Relaxed structures: Fm-3m Au(111) on I4/mcm KN3(100)

16 cells of Au(111) on 3 of KN3(100), with [10-1] along [010]; the film is strained by +4.2% and +2.9% in the plane and −4.6% along its normal. The learned potential PET-MAD placed the film on the substrate, for up to three pairs of terminations. DFT then relaxed up to 6 Å on each side of the interface, with the rest of the substrate held and the rest of the film rigid, and the same atoms of each slab alone.

The interface (Au80K36N108), relaxed in r2SCAN+rVV10:
224
Lattice="6.0584 0 0 0 20.7219 0 0 0 43.2" pbc="T T F"
N 5.067 3.446 7.52
N 0.988 6.896 7.517
N 5.067 10.354 7.52
N 0.988 13.803 7.517
N 5.067 17.261 7.52
N 0.988 20.71 7.517
N 5.993 3.447 8.228
N 0.066 6.902 8.231
N 5.993 10.355 8.228
N 0.066 13.809 8.231
N 5.993 17.262 8.228
N 0.066 20.716 8.231
K 3.026 1.721 8.31
K 3.034 5.177 8.312
K 3.026 8.628 8.31
K 3.034 12.084 8.312
K 3.026 15.535 8.31
K 3.034 18.991 8.312
N 5.19 0.001 8.96
N 0.872 3.45 8.953
N 5.19 6.909 8.96
N 0.872 10.357 8.953
N 5.19 13.816 8.96
N 0.872 17.265 8.953
N 3.859 3.45 10.465
N 2.199 6.902 10.464
N 3.859 10.357 10.465
N 2.199 13.81 10.464
N 3.859 17.264 10.465
N 2.199 20.717 10.464
K 0 1.726 11.22
K 6.057 5.18 11.219
K 0 8.633 11.22
K 6.057 12.087 11.219
K 0 15.54 11.22
K 6.057 18.994 11.219
N 3.041 -0.002 11.284
N 3.019 3.453 11.286
N 3.041 6.906 11.284
N 3.019 10.36 11.286
N 3.041 13.813 11.284
N 3.019 17.267 11.286
N 3.884 0.002 12.1
N 2.177 3.456 12.103
N 3.884 6.91 12.1
N 2.177 10.364 12.103
N 3.884 13.817 12.1
N 2.177 17.271 12.103
N 0.836 0 13.462
N 5.223 3.454 13.462
N 0.836 6.907 13.462
N 5.223 10.361 13.462
N 0.836 13.815 13.462
N 5.223 17.268 13.462
N 0 0 14.298
K 3.029 1.727 14.298
N 0 3.454 14.298
K 3.029 5.181 14.298
N 0 6.907 14.298
K 3.029 8.634 14.298
N 0 10.361 14.298
K 3.029 12.088 14.298
N 0 13.815 14.298
K 3.029 15.541 14.298
N 0 17.268 14.298
K 3.029 18.995 14.298
N 5.223 0 15.133
N 0.836 3.454 15.133
N 5.223 6.907 15.133
N 0.836 10.361 15.133
N 5.223 13.815 15.133
N 0.836 17.268 15.133
N 2.193 0 16.491
N 3.865 3.454 16.491
N 2.193 6.907 16.491
N 3.865 10.361 16.491
N 2.193 13.815 16.491
N 3.865 17.268 16.491
N 3.029 0 17.327
K 0 1.727 17.327
N 3.029 3.454 17.327
K 0 5.181 17.327
N 3.029 6.907 17.327
K 0 8.634 17.327
N 3.029 10.361 17.327
K 0 12.088 17.327
N 3.029 13.815 17.327
K 0 15.541 17.327
N 3.029 17.268 17.327
K 0 18.995 17.327
N 3.865 0 18.163
N 2.193 3.454 18.163
N 3.865 6.907 18.163
N 2.193 10.361 18.163
N 3.865 13.815 18.163
N 2.193 17.268 18.163
N 5.224 3.46 19.519
N 0.811 6.905 19.532
N 5.169 10.358 19.522
N 0.834 13.82 19.521
N 5.248 17.265 19.53
N 0.892 20.72 19.521
N 0.048 -0.001 20.341
N 0.011 3.458 20.337
N 6.023 6.907 20.348
N 6.013 10.36 20.342
N 6.048 13.818 20.339
N 0.036 17.267 20.345
K 3.063 1.732 20.374
K 3.017 5.18 20.368
K 2.985 8.633 20.368
K 2.997 12.092 20.373
K 3.042 15.541 20.368
K 3.076 18.994 20.369
N 5.265 0.001 21.163
N 0.854 3.457 21.157
N 5.177 6.91 21.166
N 0.797 10.361 21.163
N 5.205 13.816 21.159
N 0.882 17.269 21.162
N 3.974 3.454 22.582
N 2.039 6.915 22.573
N 2.086 13.812 22.582
N 4.022 17.274 22.57
N 2.255 0.009 22.705
N 3.81 10.37 22.702
K 0.088 1.735 23.337
N 3.057 3.447 23.327
N 2.933 6.961 23.341
K 5.976 12.092 23.338
N 3 13.795 23.33
N 3.125 17.312 23.335
K 0.126 18.992 23.348
K 6.021 5.192 23.408
K 5.938 8.633 23.35
N 2.867 10.35 23.407
K 0.033 15.547 23.408
N 3.199 20.711 23.407
N 2.147 3.435 24.066
N 3.825 7.009 24.103
N 1.908 10.331 24.083
N 3.907 13.773 24.073
N 2.231 17.351 24.094
N 4.159 20.692 24.082
Au 2.922 2.549 26.541
Au 3.194 7.666 26.521
Au 1.698 10.274 26.496
Au 4.744 10.283 26.545
Au 3.154 12.914 26.539
Au 2.881 18.028 26.521
Au 1.331 20.643 26.544
Au 4.375 20.633 26.495
Au 5.959 2.484 26.599
Au 4.614 5.023 26.601
Au 1.503 5.172 26.596
Au 0.124 7.685 26.588
Au 0.116 12.848 26.599
Au 1.461 15.388 26.6
Au 4.572 15.537 26.596
Au 5.952 18.049 26.587
Au 2.961 0.79 28.8
Au 5.975 0.753 28.839
Au 1.479 3.373 28.848
Au 3.052 5.973 28.833
Au 1.619 8.577 28.807
Au 4.591 8.561 28.832
Au 0.101 11.115 28.84
Au 3.114 11.153 28.799
Au 4.597 13.735 28.848
Au 3.023 16.334 28.834
Au 1.484 18.922 28.832
Au 4.458 18.937 28.808
Au 4.481 3.348 28.857
Au 0.009 5.977 28.873
Au 1.595 13.71 28.855
Au 0.009 16.339 28.873
Au 1.523 1.639 31.089
Au 4.553 1.639 31.089
Au 0.009 4.23 31.089
Au 3.038 4.23 31.089
Au 1.523 6.82 31.089
Au 4.553 6.82 31.089
Au 0.009 9.41 31.089
Au 3.038 9.41 31.089
Au 1.523 12 31.089
Au 4.553 12 31.089
Au 0.009 14.591 31.089
Au 3.038 14.591 31.089
Au 1.523 17.181 31.089
Au 4.553 17.181 31.089
Au 0.009 19.771 31.089
Au 3.038 19.771 31.089
Au 0.01 2.496 33.349
Au 3.039 2.496 33.349
Au 1.524 5.087 33.349
Au 4.554 5.087 33.349
Au 0.01 7.677 33.349
Au 3.039 7.677 33.349
Au 1.524 10.267 33.349
Au 4.554 10.267 33.349
Au 0.01 12.857 33.349
Au 3.039 12.857 33.349
Au 1.524 15.448 33.349
Au 4.554 15.448 33.349
Au 0.01 18.038 33.349
Au 3.039 18.038 33.349
Au 1.524 20.628 33.349
Au 4.554 20.628 33.349
Au 0.012 0.767 35.651
Au 3.041 0.767 35.651
Au 1.526 3.357 35.651
Au 4.556 3.357 35.651
Au 0.012 5.947 35.651
Au 3.041 5.947 35.651
Au 1.526 8.537 35.651
Au 4.556 8.537 35.651
Au 0.012 11.128 35.651
Au 3.041 11.128 35.651
Au 1.526 13.718 35.651
Au 4.556 13.718 35.651
Au 0.012 16.308 35.651
Au 3.041 16.308 35.651
Au 1.526 18.898 35.651
Au 4.556 18.898 35.651

The strained slab of Fm-3m Au(111) alone (Au80), relaxed in r2SCAN+rVV10:
80
Lattice="6.0584 0 0 0 20.7219 0 0 0 22.4" pbc="T T F"
Au 0.01 2.52 6.67
Au 3.039 2.52 6.67
Au 1.524 5.111 6.67
Au 4.554 5.111 6.67
Au 0.01 7.701 6.67
Au 3.039 7.701 6.67
Au 1.524 10.291 6.67
Au 4.554 10.291 6.67
Au 0.01 12.881 6.67
Au 3.039 12.881 6.67
Au 1.524 15.472 6.67
Au 4.554 15.472 6.67
Au 0.01 18.062 6.67
Au 3.039 18.062 6.67
Au 1.524 20.652 6.67
Au 4.554 20.652 6.67
Au 0.01 0.789 8.947
Au 3.039 0.789 8.947
Au 1.524 3.379 8.947
Au 4.553 3.379 8.947
Au 0.01 5.97 8.947
Au 3.039 5.97 8.947
Au 1.524 8.56 8.947
Au 4.553 8.56 8.947
Au 0.01 11.15 8.947
Au 3.039 11.15 8.947
Au 1.524 13.74 8.947
Au 4.553 13.74 8.947
Au 0.01 16.331 8.947
Au 3.039 16.331 8.947
Au 1.524 18.921 8.947
Au 4.553 18.921 8.947
Au 1.525 1.644 11.198
Au 4.554 1.644 11.198
Au 0.01 4.234 11.198
Au 3.039 4.234 11.198
Au 1.525 6.824 11.198
Au 4.554 6.824 11.198
Au 0.01 9.414 11.198
Au 3.039 9.414 11.198
Au 1.525 12.005 11.198
Au 4.554 12.005 11.198
Au 0.01 14.595 11.198
Au 3.039 14.595 11.198
Au 1.525 17.185 11.198
Au 4.554 17.185 11.198
Au 0.01 19.775 11.198
Au 3.039 19.775 11.198
Au 0.011 2.501 13.457
Au 3.04 2.501 13.457
Au 1.526 5.091 13.457
Au 4.555 5.091 13.457
Au 0.011 7.681 13.457
Au 3.04 7.681 13.457
Au 1.526 10.271 13.457
Au 4.555 10.271 13.457
Au 0.011 12.862 13.457
Au 3.04 12.862 13.457
Au 1.526 15.452 13.457
Au 4.555 15.452 13.457
Au 0.011 18.042 13.457
Au 3.04 18.042 13.457
Au 1.526 20.632 13.457
Au 4.555 20.632 13.457
Au 0.013 0.771 15.76
Au 3.042 0.771 15.76
Au 1.528 3.361 15.76
Au 4.557 3.361 15.76
Au 0.013 5.951 15.76
Au 3.042 5.951 15.76
Au 1.528 8.541 15.76
Au 4.557 8.541 15.76
Au 0.013 11.132 15.76
Au 3.042 11.132 15.76
Au 1.528 13.722 15.76
Au 4.557 13.722 15.76
Au 0.013 16.312 15.76
Au 3.042 16.312 15.76
Au 1.528 18.902 15.76
Au 4.557 18.902 15.76
